Relaxed structures: Mo(110) on B2O3(01−11) (trigonal boria structure)

The metal film is strained to fit the substrate, and the learned potential PET-MAD placed it. DFT then relaxed the substrate's upper half and the film's two nearest planes, with the rest of the film rigid.

The substrate's slab alone (36 B and 54 O atoms), relaxed in r2SCAN+rVV10:
90
Lattice="4.3238 0 0 0 18.0681 0 0 0 29.0376" pbc="T T F"
O 1.772 1.654 5.5
O 3.934 10.688 5.5
O 3.866 8.329 5.776
O 1.704 17.363 5.776
B 2.353 0.506 5.929
B 0.191 9.541 5.929
O 0.318 3.383 6.043
O 2.48 12.417 6.043
B 4.155 4.572 6.436
O 2.79 4.724 6.381
B 1.993 13.606 6.436
O 0.628 13.758 6.381
B 1.212 2.461 6.46
B 3.374 11.495 6.46
O 3.462 0.568 6.755
O 0.629 5.652 6.752
B 2.002 5.764 6.763
O 1.3 9.602 6.755
O 2.791 14.687 6.752
B 4.164 14.798 6.763
B 3.601 7.736 6.985
B 1.44 16.77 6.985
O 2.503 6.954 7.183
O 0.341 15.988 7.183
O 1.518 2.213 7.79
O 3.68 11.248 7.79
B 3.154 0.044 7.981
B 0.992 9.078 7.981
O 4.272 8.184 8.108
O 2.111 17.218 8.108
O 4.181 3.432 8.932
O 2.019 12.466 8.932
B 0.929 2.578 8.971
B 3.091 11.612 8.971
O 3.858 0.453 9.068
O 1.696 9.487 9.068
O 2.488 4.891 9.532
O 0.327 13.925 9.532
B 3.524 4.095 9.93
O 0.635 6.233 9.939
B 1.362 13.129 9.93
O 2.797 15.267 9.939
B 1.998 6.078 9.995
B 4.16 15.112 9.995
O 1.509 2.162 10.153
O 3.671 11.196 10.153
O 2.796 7.152 10.309
B 4.161 7.3 10.263
O 0.634 16.186 10.309
B 1.999 16.334 10.263
B 3.556 0.202 10.393
B 1.395 9.236 10.393
O 0.342 8.461 10.788
O 2.504 17.495 10.788
O 3.861 3.875 11.239
O 1.699 12.909 11.239
B 0.947 1.74 11.34
B 3.108 10.774 11.34
O 4.216 0.865 11.387
O 2.054 9.899 11.387
O 2.131 5.208 12.191
O 4.293 14.242 12.191
B 3.163 4.301 12.324
B 1.002 13.335 12.324
O 1.529 2.121 12.519
O 3.691 11.155 12.519
O 0.35 6.427 13.112
O 2.512 15.461 13.112
B 1.452 5.652 13.313
B 3.614 14.686 13.313
O 3.465 3.777 13.55
B 4.172 7.614 13.538
O 2.799 7.727 13.547
O 1.303 12.811 13.55
B 2.01 16.648 13.538
O 0.637 16.761 13.547
B 1.219 1.88 13.849
B 3.381 10.915 13.849
O 0.636 8.65 13.934
B 2 8.806 13.871
O 2.798 17.684 13.934
B 4.162 17.84 13.871
O 0.325 0.96 14.269
O 2.487 9.994 14.269
B 2.356 3.841 14.374
B 0.194 12.876 14.374
O 1.708 5.054 14.521
O 3.87 14.088 14.521
O 1.773 2.695 14.806
O 3.935 11.729 14.806

The strained film alone (48 Mo atoms), relaxed in r2SCAN+rVV10:
48
Lattice="4.3238 0 0 0 18.0681 0 0 0 29.0376" pbc="T T F"
Mo 1.295 0.111 16.969
Mo 3.457 1.616 16.969
Mo 1.295 3.122 16.969
Mo 3.457 4.628 16.969
Mo 1.295 6.133 16.969
Mo 3.457 7.639 16.969
Mo 1.295 9.145 16.969
Mo 3.457 10.65 16.969
Mo 1.295 12.156 16.969
Mo 3.457 13.662 16.969
Mo 1.295 15.168 16.969
Mo 3.457 16.673 16.969
Mo 3.457 0.108 19.187
Mo 1.295 1.613 19.187
Mo 3.457 3.119 19.187
Mo 1.295 4.625 19.187
Mo 3.457 6.13 19.187
Mo 1.295 7.636 19.187
Mo 3.457 9.142 19.187
Mo 1.295 10.647 19.187
Mo 3.457 12.153 19.187
Mo 1.295 13.659 19.187
Mo 3.457 15.164 19.187
Mo 1.295 16.67 19.187
Mo 1.296 0.109 21.459
Mo 3.458 1.614 21.459
Mo 1.296 3.12 21.459
Mo 3.458 4.626 21.459
Mo 1.296 6.131 21.459
Mo 3.458 7.637 21.459
Mo 1.296 9.143 21.459
Mo 3.458 10.649 21.459
Mo 1.296 12.154 21.459
Mo 3.458 13.66 21.459
Mo 1.296 15.166 21.459
Mo 3.458 16.671 21.459
Mo 3.458 0.109 23.682
Mo 1.296 1.614 23.682
Mo 3.458 3.12 23.682
Mo 1.296 4.626 23.682
Mo 3.458 6.131 23.682
Mo 1.296 7.637 23.682
Mo 3.458 9.143 23.682
Mo 1.296 10.649 23.682
Mo 3.458 12.154 23.682
Mo 1.296 13.66 23.682
Mo 3.458 15.166 23.682
Mo 1.296 16.671 23.682
